Relaxed structures from a DFT study of an adlayer of SiH on Rh(111)

They can include metastable forms and reference structures, such as a clean host or a free molecule. Learned potentials proposed many of the starting structures, and made any amorphous part.

A slab (H8Rh64Si8), relaxed in rev-vdW-DF2 with the first 32 atoms held:
80
Lattice="10.7803 0 0 -5.3901 9.336 0 0 0 25" pbc="T T F"
Rh 0 1.556 6
Rh 2.695 1.556 6
Rh 5.39 1.556 6
Rh 8.085 1.556 6
Rh -1.347 3.89 6
Rh 1.347 3.89 6
Rh 4.043 3.89 6
Rh 6.738 3.89 6
Rh -2.695 6.224 6
Rh 0 6.224 6
Rh 2.695 6.224 6
Rh 5.39 6.224 6
Rh -4.043 8.558 6
Rh -1.348 8.558 6
Rh 1.348 8.558 6
Rh 4.043 8.558 6
Rh 1.347 0.778 8.2
Rh 4.043 0.778 8.2
Rh 6.738 0.778 8.2
Rh 9.433 0.778 8.2
Rh 0 3.112 8.2
Rh 2.695 3.112 8.2
Rh 5.39 3.112 8.2
Rh 8.085 3.112 8.2
Rh -1.347 5.446 8.2
Rh 1.347 5.446 8.2
Rh 4.043 5.446 8.2
Rh 6.738 5.446 8.2
Rh -2.695 7.78 8.2
Rh 0 7.78 8.2
Rh 2.695 7.78 8.2
Rh 5.39 7.78 8.2
Rh 2.684 0.003 10.368
Rh 5.38 0.006 10.408
Rh 10.773 0.003 10.358
Rh -1.332 2.336 10.375
Rh 1.352 2.332 10.378
Rh 4.035 2.342 10.368
Rh 6.735 2.331 10.376
Rh -2.686 4.663 10.408
Rh 0.006 4.654 10.375
Rh 2.689 4.673 10.358
Rh 5.4 4.669 10.384
Rh -1.346 7.005 10.376
Rh 1.345 7.01 10.391
Rh 4.027 7.011 10.376
Rh 6.742 6.992 10.384
Rh 2.687 9.334 10.391
Rh 0.03 1.528 12.579
Rh 8.076 1.557 12.615
Rh 1.387 3.878 12.579
Rh 4.019 3.945 12.56
Rh 6.721 3.893 12.611
Rh -2.706 6.237 12.611
Rh -0.005 6.231 12.615
Rh 2.668 6.199 12.604
Rh -4.102 8.551 12.56
Rh 4.05 8.594 12.604
Rh 2.66 1.576 12.681
Rh 5.381 1.59 12.673
Rh 5.383 6.228 12.715
Rh -1.381 8.549 12.674
Rh -1.37 3.903 12.755
Rh 1.364 8.549 12.774
Si 9.491 2.177 14.314
Si 4.014 2.518 14.309
Si 0.165 4.697 14.314
Si 6.81 5.404 14.329
Si 3.933 7.066 14.302
Si -2.868 9.269 14.309
Si 6.761 0.906 14.364
Si -0.099 7.696 14.364
H 9.505 2.074 15.816
H 4.054 2.569 15.813
H 0.262 4.735 15.815
H 6.84 5.388 15.836
H 3.879 7.097 15.808
H -2.894 9.21 15.813
H 6.776 0.984 15.865
H -0.158 7.644 15.865

A slab (H8Rh64Si8), relaxed in rev-vdW-DF2 with the first 32 atoms held:
80
Lattice="10.7803 0 0 -5.3901 9.336 0 0 0 25" pbc="T T F"
Rh 0 1.556 6
Rh 2.695 1.556 6
Rh 5.39 1.556 6
Rh 8.085 1.556 6
Rh -1.347 3.89 6
Rh 1.347 3.89 6
Rh 4.043 3.89 6
Rh 6.738 3.89 6
Rh -2.695 6.224 6
Rh 0 6.224 6
Rh 2.695 6.224 6
Rh 5.39 6.224 6
Rh -4.043 8.558 6
Rh -1.348 8.558 6
Rh 1.348 8.558 6
Rh 4.043 8.558 6
Rh 1.347 0.778 8.2
Rh 4.043 0.778 8.2
Rh 6.738 0.778 8.2
Rh 9.433 0.778 8.2
Rh 0 3.112 8.2
Rh 2.695 3.112 8.2
Rh 5.39 3.112 8.2
Rh 8.085 3.112 8.2
Rh -1.347 5.446 8.2
Rh 1.347 5.446 8.2
Rh 4.043 5.446 8.2
Rh 6.738 5.446 8.2
Rh -2.695 7.78 8.2
Rh 0 7.78 8.2
Rh 2.695 7.78 8.2
Rh 5.39 7.78 8.2
Rh 2.679 0.002 10.377
Rh 5.379 0.001 10.382
Rh 8.069 0.002 10.377
Rh 10.769 0.001 10.382
Rh -1.331 2.336 10.376
Rh 1.356 2.334 10.383
Rh 4.059 2.336 10.376
Rh 6.746 2.334 10.383
Rh -0.011 4.669 10.382
Rh 2.679 4.67 10.377
Rh 5.379 4.669 10.382
Rh 8.069 4.67 10.377
Rh -4.034 7.003 10.383
Rh -1.331 7.004 10.376
Rh 1.356 7.003 10.383
Rh 4.059 7.004 10.376
Rh 2.745 1.541 12.566
Rh 8.135 1.541 12.566
Rh -1.408 3.874 12.565
Rh 3.983 3.874 12.565
Rh -2.645 6.209 12.565
Rh 2.745 6.209 12.565
Rh -1.408 8.542 12.565
Rh 3.983 8.542 12.565
Rh -0.018 1.599 12.703
Rh 5.372 1.599 12.704
Rh 1.357 3.934 12.716
Rh 6.747 3.934 12.715
Rh -0.018 6.267 12.704
Rh 5.372 6.267 12.704
Rh -4.033 8.602 12.716
Rh 1.357 8.602 12.716
Si 1.552 2.31 14.322
Si 6.942 2.31 14.322
Si -0.219 4.652 14.321
Si 5.172 4.652 14.321
Si -3.838 6.978 14.322
Si 1.552 6.978 14.322
Si -0.219 9.32 14.321
Si 5.171 9.32 14.321
H 1.623 2.246 15.824
H 7.014 2.248 15.824
H -0.294 4.593 15.822
H 5.098 4.593 15.822
H -3.766 6.914 15.824
H 1.623 6.913 15.824
H -0.295 9.261 15.822
H 5.097 9.262 15.822

A slab (H10Rh64Si10), relaxed in rev-vdW-DF2 with the first 32 atoms held:
84
Lattice="10.7803 0 0 -5.3901 9.336 0 0 0 25" pbc="T T F"
Rh 0 1.556 6
Rh 2.695 1.556 6
Rh 5.39 1.556 6
Rh 8.085 1.556 6
Rh -1.347 3.89 6
Rh 1.347 3.89 6
Rh 4.043 3.89 6
Rh 6.738 3.89 6
Rh -2.695 6.224 6
Rh 0 6.224 6
Rh 2.695 6.224 6
Rh 5.39 6.224 6
Rh -4.043 8.558 6
Rh -1.348 8.558 6
Rh 1.348 8.558 6
Rh 4.043 8.558 6
Rh 1.347 0.778 8.2
Rh 4.043 0.778 8.2
Rh 6.738 0.778 8.2
Rh 9.433 0.778 8.2
Rh 0 3.112 8.2
Rh 2.695 3.112 8.2
Rh 5.39 3.112 8.2
Rh 8.085 3.112 8.2
Rh -1.347 5.446 8.2
Rh 1.347 5.446 8.2
Rh 4.043 5.446 8.2
Rh 6.738 5.446 8.2
Rh -2.695 7.78 8.2
Rh 0 7.78 8.2
Rh 2.695 7.78 8.2
Rh 5.39 7.78 8.2
Rh -1.34 2.336 10.349
Rh 0.002 4.66 10.349
Rh -0.004 0.006 10.368
Rh 2.688 0.015 10.37
Rh 5.39 0 10.377
Rh 1.352 2.331 10.422
Rh 4.026 2.333 10.37
Rh 6.737 2.333 10.356
Rh 2.688 4.668 10.368
Rh 5.383 4.665 10.394
Rh 8.077 4.673 10.383
Rh -4.044 7.01 10.394
Rh -1.347 7.003 10.356
Rh 1.359 6.998 10.383
Rh 4.042 7.002 10.37
Rh 2.705 9.328 10.384
Rh 5.419 1.556 12.617
Rh 8.07 1.552 12.585
Rh -1.398 3.919 12.621
Rh 4.071 3.897 12.642
Rh 6.736 3.884 12.627
Rh -2.691 6.228 12.627
Rh -0.004 6.239 12.585
Rh -4.034 8.53 12.642
Rh -1.333 8.533 12.617
Rh 0.009 1.593 12.656
Rh 2.685 1.562 12.748
Rh 1.32 3.864 12.656
Rh 2.675 6.233 12.652
Rh 5.418 6.208 12.711
Rh 1.368 8.546 12.723
Rh 4.025 8.57 12.652
Si 0.024 0.039 14.337
Si 6.784 0.863 14.34
Si 9.319 2.373 14.313
Si 2.673 4.628 14.337
Si -0.09 4.747 14.313
Si 6.827 5.394 14.345
Si -0.05 7.697 14.34
Si 4.186 2.356 14.355
Si 4.011 7.02 14.354
Si -2.643 9.201 14.355
H 0.038 0.041 15.843
H 6.8 0.95 15.841
H 9.243 2.365 15.816
H 2.679 4.615 15.843
H -0.122 4.817 15.816
H -0.118 7.64 15.841
H 4.297 2.352 15.856
H 6.834 5.391 15.854
H 4.006 7.023 15.859
H -2.584 9.107 15.856

A slab (H10Rh64Si10), relaxed in rev-vdW-DF2 with the first 32 atoms held:
84
Lattice="10.7803 0 0 -5.3901 9.336 0 0 0 25" pbc="T T F"
Rh 0 1.556 6
Rh 2.695 1.556 6
Rh 5.39 1.556 6
Rh 8.085 1.556 6
Rh -1.347 3.89 6
Rh 1.347 3.89 6
Rh 4.043 3.89 6
Rh 6.738 3.89 6
Rh -2.695 6.224 6
Rh 0 6.224 6
Rh 2.695 6.224 6
Rh 5.39 6.224 6
Rh -4.043 8.558 6
Rh -1.348 8.558 6
Rh 1.348 8.558 6
Rh 4.043 8.558 6
Rh 1.347 0.778 8.2
Rh 4.043 0.778 8.2
Rh 6.738 0.778 8.2
Rh 9.433 0.778 8.2
Rh 0 3.112 8.2
Rh 2.695 3.112 8.2
Rh 5.39 3.112 8.2
Rh 8.085 3.112 8.2
Rh -1.347 5.446 8.2
Rh 1.347 5.446 8.2
Rh 4.043 5.446 8.2
Rh 6.738 5.446 8.2
Rh -2.695 7.78 8.2
Rh 0 7.78 8.2
Rh 2.695 7.78 8.2
Rh 5.39 7.78 8.2
Rh 10.776 0.001 10.347
Rh 1.355 2.345 10.348
Rh 9.431 2.327 10.344
Rh 2.695 -0.001 10.39
Rh 8.084 0.001 10.35
Rh 6.726 2.345 10.351
Rh 4.041 2.353 10.395
Rh 0.004 4.663 10.382
Rh 2.7 4.671 10.391
Rh 5.381 4.67 10.395
Rh 8.08 4.658 10.379
Rh -1.35 7.005 10.414
Rh 1.348 7.004 10.383
Rh 4.04 6.986 10.368
Rh 6.728 7.005 10.377
Rh -0.003 9.331 10.393
Rh -1.341 3.859 12.547
Rh -0.012 1.542 12.589
Rh 2.687 1.54 12.632
Rh 5.404 1.54 12.623
Rh 8.104 1.544 12.595
Rh -4.052 8.57 12.556
Rh 1.366 8.567 12.564
Rh 4.047 8.591 12.587
Rh 1.312 3.882 12.659
Rh 6.786 3.887 12.668
Rh -2.695 6.189 12.686
Rh 0.014 6.186 12.717
Rh 2.67 6.261 12.689
Rh 5.428 6.267 12.701
Rh 4.047 3.869 12.774
Rh -1.344 8.55 12.988
Si 9.437 0.795 14.303
Si 1.278 2.25 14.318
Si 6.806 2.244 14.318
Si -1.359 5.235 14.335
Si 4.037 7.162 14.341
Si 4.047 1.075 14.398
Si 2.579 4.713 14.38
Si 5.503 4.71 14.384
Si -3.066 7.685 14.377
Si 0.364 7.702 14.391
H 9.433 0.802 15.806
H 1.25 2.18 15.821
H 6.834 2.178 15.821
H -1.376 5.2 15.841
H 4.037 7.256 15.843
H 4.041 1.244 15.892
H 5.579 4.748 15.888
H 2.503 4.751 15.883
H -3.217 7.647 15.876
H 0.508 7.679 15.892

A slab (H10Rh64Si10), relaxed in rev-vdW-DF2 with the first 32 atoms held:
84
Lattice="10.7803 0 0 -5.3901 9.336 0 0 0 25" pbc="T T F"
Rh 0 1.556 6
Rh 2.695 1.556 6
Rh 5.39 1.556 6
Rh 8.085 1.556 6
Rh -1.347 3.89 6
Rh 1.347 3.89 6
Rh 4.043 3.89 6
Rh 6.738 3.89 6
Rh -2.695 6.224 6
Rh 0 6.224 6
Rh 2.695 6.224 6
Rh 5.39 6.224 6
Rh -4.043 8.558 6
Rh -1.348 8.558 6
Rh 1.348 8.558 6
Rh 4.043 8.558 6
Rh 1.347 0.778 8.2
Rh 4.043 0.778 8.2
Rh 6.738 0.778 8.2
Rh 9.433 0.778 8.2
Rh 0 3.112 8.2
Rh 2.695 3.112 8.2
Rh 5.39 3.112 8.2
Rh 8.085 3.112 8.2
Rh -1.347 5.446 8.2
Rh 1.347 5.446 8.2
Rh 4.043 5.446 8.2
Rh 6.738 5.446 8.2
Rh -2.695 7.78 8.2
Rh 0 7.78 8.2
Rh 2.695 7.78 8.2
Rh 5.39 7.78 8.2
Rh 8.074 0.014 10.341
Rh 6.74 2.346 10.349
Rh 10.776 0.003 10.377
Rh -1.345 2.333 10.351
Rh 1.343 2.342 10.361
Rh 4.04 2.357 10.385
Rh 0.014 4.661 10.401
Rh 2.693 4.672 10.398
Rh 5.385 4.663 10.374
Rh 8.08 4.66 10.393
Rh -4.042 7 10.391
Rh -1.349 6.996 10.396
Rh 1.346 7.007 10.361
Rh 4.028 7 10.38
Rh -2.7 9.333 10.38
Rh -0.007 9.331 10.361
Rh 1.363 8.595 12.536
Rh 4.007 8.58 12.54
Rh 0.003 1.502 12.635
Rh 2.722 1.528 12.598
Rh 5.393 1.526 12.571
Rh 8.087 1.496 12.614
Rh -1.337 3.873 12.626
Rh 5.392 6.253 12.629
Rh 1.345 3.876 12.698
Rh 4.067 3.874 12.745
Rh 6.776 3.884 12.665
Rh -2.683 6.189 12.73
Rh 0.016 6.222 12.673
Rh 2.708 6.274 12.728
Rh -1.32 8.538 12.742
Rh -4.062 8.555 12.732
Si 4.096 0.882 14.333
Si 1.405 2.192 14.327
Si 6.696 2.213 14.308
Si 9.425 2.278 14.315
Si 1.29 7.229 14.322
Si 5.159 7.827 14.32
Si 2.672 4.698 14.396
Si 5.516 4.776 14.357
Si -1.251 5.335 14.365
Si -2.721 7.761 14.413
H 4.095 1.004 15.831
H 1.453 2.096 15.828
H 6.635 2.166 15.81
H 9.426 2.306 15.819
H 1.228 7.296 15.827
H 5.077 7.798 15.824
H 2.652 4.724 15.902
H 5.565 4.866 15.859
H -1.192 5.276 15.867
H -2.732 7.766 15.92

A slab (H10Rh64Si10), relaxed in rev-vdW-DF2 with the first 32 atoms held:
84
Lattice="10.7803 0 0 -5.3901 9.336 0 0 0 25" pbc="T T F"
Rh 0 1.556 6
Rh 2.695 1.556 6
Rh 5.39 1.556 6
Rh 8.085 1.556 6
Rh -1.347 3.89 6
Rh 1.347 3.89 6
Rh 4.043 3.89 6
Rh 6.738 3.89 6
Rh -2.695 6.224 6
Rh 0 6.224 6
Rh 2.695 6.224 6
Rh 5.39 6.224 6
Rh -4.043 8.558 6
Rh -1.348 8.558 6
Rh 1.348 8.558 6
Rh 4.043 8.558 6
Rh 1.347 0.778 8.2
Rh 4.043 0.778 8.2
Rh 6.738 0.778 8.2
Rh 9.433 0.778 8.2
Rh 0 3.112 8.2
Rh 2.695 3.112 8.2
Rh 5.39 3.112 8.2
Rh 8.085 3.112 8.2
Rh -1.347 5.446 8.2
Rh 1.347 5.446 8.2
Rh 4.043 5.446 8.2
Rh 6.738 5.446 8.2
Rh -2.695 7.78 8.2
Rh 0 7.78 8.2
Rh 2.695 7.78 8.2
Rh 5.39 7.78 8.2
Rh 1.343 2.341 10.343
Rh 0.002 4.662 10.346
Rh 0.01 0.004 10.365
Rh 8.08 0.013 10.363
Rh -1.346 2.337 10.392
Rh 4.04 2.341 10.373
Rh 6.747 2.328 10.366
Rh -2.689 4.677 10.364
Rh 2.698 4.671 10.398
Rh 5.389 4.675 10.394
Rh -1.366 6.987 10.378
Rh 1.349 7 10.378
Rh 4.044 7.004 10.39
Rh 6.735 7.002 10.384
Rh -2.717 9.328 10.375
Rh -0.015 9.329 10.369
Rh 2.712 1.549 12.576
Rh 8.081 1.549 12.553
Rh -0.028 1.59 12.638
Rh 6.753 3.85 12.61
Rh 1.396 3.917 12.603
Rh 0.006 6.238 12.574
Rh -1.367 8.541 12.637
Rh 4.015 8.58 12.61
Rh 5.418 1.522 12.665
Rh -1.33 3.839 12.654
Rh -2.667 6.218 12.7
Rh 5.388 6.217 12.703
Rh -4.032 8.58 12.696
Rh 1.337 8.596 12.677
Rh 4.051 3.871 12.751
Rh 2.689 6.233 12.754
Si 10.66 0.067 14.334
Si 3.945 0.768 14.325
Si 1.442 2.359 14.293
Si 8.081 4.53 14.34
Si 0.075 4.74 14.297
Si -0.058 7.694 14.329
Si 5.549 3.038 14.371
Si 4.042 5.439 14.422
Si -4.008 7.022 14.378
Si 2.716 7.946 14.376
H 10.592 0.049 15.837
H 3.852 0.791 15.826
H 1.521 2.338 15.795
H 8.032 4.485 15.844
H 0.094 4.815 15.799
H -0.084 7.608 15.831
H 5.647 3.064 15.873
H 4.073 5.458 15.927
H -4.014 7.022 15.884
H 2.789 8.017 15.877

A slab (H12Rh64Si12), relaxed in rev-vdW-DF2 with the first 32 atoms held:
88
Lattice="10.7803 0 0 -5.3901 9.336 0 0 0 25" pbc="T T F"
Rh 0 1.556 6
Rh 2.695 1.556 6
Rh 5.39 1.556 6
Rh 8.085 1.556 6
Rh -1.347 3.89 6
Rh 1.347 3.89 6
Rh 4.043 3.89 6
Rh 6.738 3.89 6
Rh -2.695 6.224 6
Rh 0 6.224 6
Rh 2.695 6.224 6
Rh 5.39 6.224 6
Rh -4.043 8.558 6
Rh -1.348 8.558 6
Rh 1.348 8.558 6
Rh 4.043 8.558 6
Rh 1.347 0.778 8.2
Rh 4.043 0.778 8.2
Rh 6.738 0.778 8.2
Rh 9.433 0.778 8.2
Rh 0 3.112 8.2
Rh 2.695 3.112 8.2
Rh 5.39 3.112 8.2
Rh 8.085 3.112 8.2
Rh -1.347 5.446 8.2
Rh 1.347 5.446 8.2
Rh 4.043 5.446 8.2
Rh 6.738 5.446 8.2
Rh -2.695 7.78 8.2
Rh 0 7.78 8.2
Rh 2.695 7.78 8.2
Rh 5.39 7.78 8.2
Rh 0.002 -0.001 10.366
Rh 2.691 0.004 10.368
Rh -1.343 2.333 10.369
Rh 1.347 2.335 10.414
Rh 4.037 2.336 10.368
Rh 6.739 2.344 10.354
Rh 0.003 4.662 10.37
Rh 2.696 4.664 10.367
Rh 5.402 4.675 10.389
Rh 8.074 4.674 10.389
Rh -1.357 6.996 10.351
Rh 1.347 7.015 10.352
Rh 4.053 6.998 10.357
Rh 6.738 6.989 10.388
Rh 0.009 9.33 10.358
Rh 2.684 9.329 10.359
Rh 5.382 1.539 12.544
Rh 0.018 6.221 12.546
Rh 2.679 6.219 12.54
Rh -1.341 8.572 12.547
Rh 8.105 1.539 12.562
Rh -1.318 3.874 12.602
Rh 4.018 3.871 12.6
Rh -4.038 8.591 12.595
Rh 4.044 8.582 12.56
Rh -0.035 1.537 12.781
Rh 2.746 1.528 12.821
Rh 6.744 3.832 12.789
Rh 1.348 3.948 12.832
Rh -2.639 6.252 12.787
Rh 5.345 6.253 12.788
Rh 1.327 8.532 13.903
Si 1.331 0.651 14.413
Si 6.729 1.916 14.378
Si -0.12 3.152 14.418
Si 2.817 3.172 14.427
Si -2.559 4.596 14.383
Si 5.257 4.593 14.381
Si 1.351 6.135 14.448
Si -4.039 7.161 14.379
Si -0.952 7.228 14.389
Si 3.669 7.205 14.377
Si 4.663 0.42 14.451
Si 8.746 0.378 14.476
H 9.277 0.69 15.849
H 6.724 2.249 15.846
H -1.275 7.033 15.846
H 3.959 7.024 15.842
H 1.319 0.595 15.917
H 4.187 0.696 15.851
H -0.175 3.174 15.921
H 2.862 3.202 15.931
H -2.573 4.6 15.886
H 5.276 4.597 15.884
H 1.346 5.604 15.856
H -4.036 7.148 15.882

A slab (H12Rh64Si12), relaxed in rev-vdW-DF2 with the first 32 atoms held:
88
Lattice="10.7803 0 0 -5.3901 9.336 0 0 0 25" pbc="T T F"
Rh 0 1.556 6
Rh 2.695 1.556 6
Rh 5.39 1.556 6
Rh 8.085 1.556 6
Rh -1.347 3.89 6
Rh 1.347 3.89 6
Rh 4.043 3.89 6
Rh 6.738 3.89 6
Rh -2.695 6.224 6
Rh 0 6.224 6
Rh 2.695 6.224 6
Rh 5.39 6.224 6
Rh -4.043 8.558 6
Rh -1.348 8.558 6
Rh 1.348 8.558 6
Rh 4.043 8.558 6
Rh 1.347 0.778 8.2
Rh 4.043 0.778 8.2
Rh 6.738 0.778 8.2
Rh 9.433 0.778 8.2
Rh 0 3.112 8.2
Rh 2.695 3.112 8.2
Rh 5.39 3.112 8.2
Rh 8.085 3.112 8.2
Rh -1.347 5.446 8.2
Rh 1.347 5.446 8.2
Rh 4.043 5.446 8.2
Rh 6.738 5.446 8.2
Rh -2.695 7.78 8.2
Rh 0 7.78 8.2
Rh 2.695 7.78 8.2
Rh 5.39 7.78 8.2
Rh 4.044 2.33 10.35
Rh -4.039 7.002 10.35
Rh 2.692 0.002 10.387
Rh 5.388 0 10.384
Rh 8.089 0.002 10.361
Rh 10.771 -0.001 10.361
Rh -1.346 2.333 10.393
Rh 1.343 2.343 10.361
Rh 6.743 2.343 10.36
Rh 0.001 4.664 10.361
Rh 2.69 4.666 10.378
Rh 5.389 4.669 10.383
Rh 8.08 4.659 10.36
Rh -1.349 7.003 10.384
Rh 1.341 7.006 10.353
Rh 4.042 7.008 10.378
Rh 2.708 1.547 12.609
Rh 5.389 1.545 12.602
Rh -0.024 1.57 12.608
Rh 8.122 1.572 12.627
Rh -1.343 3.85 12.627
Rh 4.05 3.854 12.623
Rh -2.686 6.23 12.602
Rh 0.006 6.228 12.609
Rh 2.677 6.234 12.613
Rh 5.424 6.236 12.623
Rh -4.028 8.551 12.609
Rh 1.347 8.551 12.609
Rh 1.37 3.895 12.766
Rh 6.73 3.894 12.762
Rh 4.049 8.536 12.766
Rh -1.339 8.553 12.944
Si 0.111 0.033 14.362
Si 7.986 0.026 14.362
Si 4.05 1.047 14.388
Si 1.375 2.221 14.362
Si 6.711 2.228 14.362
Si -2.617 4.744 14.362
Si -0.072 4.741 14.362
Si -2.924 7.639 14.388
Si 0.244 7.639 14.391
Si 2.829 4.744 14.453
Si 5.26 4.744 14.452
Si 4.043 6.848 14.453
H 4.043 1.185 15.885
H 6.661 2.339 15.861
H 1.435 2.352 15.86
H 2.438 4.527 15.892
H 5.648 4.52 15.891
H 0.046 4.726 15.861
H 8.043 4.731 15.861
H 4.035 7.295 15.892
H -3.048 7.576 15.885
H 0.357 7.574 15.889
H 2.669 9.267 15.861
H 5.418 9.251 15.859

A slab (H12Rh64Si12), relaxed in rev-vdW-DF2 with the first 32 atoms held:
88
Lattice="10.7803 0 0 -5.3901 9.336 0 0 0 25" pbc="T T F"
Rh 0 1.556 6
Rh 2.695 1.556 6
Rh 5.39 1.556 6
Rh 8.085 1.556 6
Rh -1.347 3.89 6
Rh 1.347 3.89 6
Rh 4.043 3.89 6
Rh 6.738 3.89 6
Rh -2.695 6.224 6
Rh 0 6.224 6
Rh 2.695 6.224 6
Rh 5.39 6.224 6
Rh -4.043 8.558 6
Rh -1.348 8.558 6
Rh 1.348 8.558 6
Rh 4.043 8.558 6
Rh 1.347 0.778 8.2
Rh 4.043 0.778 8.2
Rh 6.738 0.778 8.2
Rh 9.433 0.778 8.2
Rh 0 3.112 8.2
Rh 2.695 3.112 8.2
Rh 5.39 3.112 8.2
Rh 8.085 3.112 8.2
Rh -1.347 5.446 8.2
Rh 1.347 5.446 8.2
Rh 4.043 5.446 8.2
Rh 6.738 5.446 8.2
Rh -2.695 7.78 8.2
Rh 0 7.78 8.2
Rh 2.695 7.78 8.2
Rh 5.39 7.78 8.2
Rh 2.694 0 10.374
Rh 5.39 -0.001 10.371
Rh 8.095 0.007 10.378
Rh 10.769 0.005 10.38
Rh 1.337 2.337 10.357
Rh 4.042 2.345 10.358
Rh 6.744 2.338 10.359
Rh 9.43 2.318 10.374
Rh 0.014 4.66 10.366
Rh 2.703 4.668 10.369
Rh 5.38 4.669 10.372
Rh 8.071 4.656 10.366
Rh -4.042 7.002 10.353
Rh -1.349 7.006 10.401
Rh 1.346 7.004 10.352
Rh 4.042 7.01 10.367
Rh 2.721 1.545 12.574
Rh 5.378 1.542 12.572
Rh -1.339 3.93 12.553
Rh 1.352 3.93 12.648
Rh 2.668 6.237 12.602
Rh 5.428 6.237 12.602
Rh -4.006 8.534 12.586
Rh 1.318 8.532 12.582
Rh 0.03 1.574 12.738
Rh 8.068 1.573 12.747
Rh 6.752 3.929 12.658
Rh -2.71 6.193 12.678
Rh 0.024 6.192 12.688
Rh 4.051 3.863 12.762
Rh 4.046 8.54 12.756
Rh -1.342 8.55 12.942
Si 1.536 2.387 14.34
Si 6.555 2.384 14.344
Si -1.343 2.541 14.347
Si 4.049 1.048 14.373
Si 2.654 4.79 14.423
Si 5.439 4.791 14.424
Si -1.347 5.34 14.354
Si 4.045 6.868 14.415
Si -2.927 7.662 14.417
Si 0.242 7.664 14.42
Si -5.231 9.264 14.363
Si 2.538 9.258 14.364
H 1.506 2.308 15.842
H 6.588 2.306 15.845
H -1.339 2.499 15.849
H 4.04 1.17 15.871
H 2.343 4.779 15.898
H 5.741 4.78 15.902
H -1.349 5.266 15.857
H 4.041 7.22 15.885
H -3.052 7.642 15.916
H 0.359 7.643 15.92
H -5.295 9.317 15.863
H 2.608 9.315 15.863

A slab (H12Rh64Si12), relaxed in rev-vdW-DF2 with the first 32 atoms held:
88
Lattice="10.7803 0 0 -5.3901 9.336 0 0 0 25" pbc="T T F"
Rh 0 1.556 6
Rh 2.695 1.556 6
Rh 5.39 1.556 6
Rh 8.085 1.556 6
Rh -1.347 3.89 6
Rh 1.347 3.89 6
Rh 4.043 3.89 6
Rh 6.738 3.89 6
Rh -2.695 6.224 6
Rh 0 6.224 6
Rh 2.695 6.224 6
Rh 5.39 6.224 6
Rh -4.043 8.558 6
Rh -1.348 8.558 6
Rh 1.348 8.558 6
Rh 4.043 8.558 6
Rh 1.347 0.778 8.2
Rh 4.043 0.778 8.2
Rh 6.738 0.778 8.2
Rh 9.433 0.778 8.2
Rh 0 3.112 8.2
Rh 2.695 3.112 8.2
Rh 5.39 3.112 8.2
Rh 8.085 3.112 8.2
Rh -1.347 5.446 8.2
Rh 1.347 5.446 8.2
Rh 4.043 5.446 8.2
Rh 6.738 5.446 8.2
Rh -2.695 7.78 8.2
Rh 0 7.78 8.2
Rh 2.695 7.78 8.2
Rh 5.39 7.78 8.2
Rh 6.726 6.995 10.348
Rh -0.002 0.011 10.352
Rh 2.702 0.001 10.37
Rh 5.389 0 10.411
Rh 8.082 0.001 10.367
Rh -1.336 2.34 10.387
Rh 1.336 2.341 10.389
Rh 4.044 2.331 10.368
Rh 6.738 2.334 10.366
Rh -2.687 4.66 10.356
Rh 0 4.654 10.388
Rh 2.688 4.663 10.358
Rh 5.392 4.681 10.359
Rh -1.343 7.003 10.367
Rh 1.344 7.004 10.367
Rh 4.053 6.997 10.364
Rh -2.699 6.236 12.532
Rh -4.035 8.543 12.536
Rh 2.721 1.538 12.604
Rh 8.056 1.535 12.592
Rh 4.067 3.883 12.562
Rh 6.716 3.874 12.565
Rh 2.704 6.245 12.558
Rh 0.001 6.253 12.599
Rh 4.025 8.543 12.564
Rh -0.001 1.491 12.785
Rh 5.387 1.596 12.775
Rh -1.401 3.914 12.785
Rh 1.391 3.909 12.787
Rh 1.385 8.533 12.779
Rh -1.404 8.525 12.856
Rh 5.456 6.259 13.904
Si 6.841 0.835 14.4
Si 3.953 0.878 14.423
Si 1.47 2.245 14.383
Si 9.29 2.252 14.377
Si -0.015 4.821 14.38
Si 3.015 4.854 14.367
Si 7.71 4.906 14.385
Si -3.231 7.466 14.434
Si 0.044 7.646 14.422
Si 5.408 8.883 14.39
Si 5.387 3.919 14.481
Si 3.387 7.373 14.476
H 5.37 3.294 15.849
H -2.735 4.744 15.842
H 2.774 4.711 15.846
H 2.845 7.675 15.847
H -5.34 9.261 15.846
H 3.908 0.919 15.926
H 6.886 0.866 15.904
H 1.453 2.26 15.887
H 9.3 2.252 15.88
H -0.006 4.799 15.883
H 0.053 7.592 15.925
H -2.825 7.709 15.862
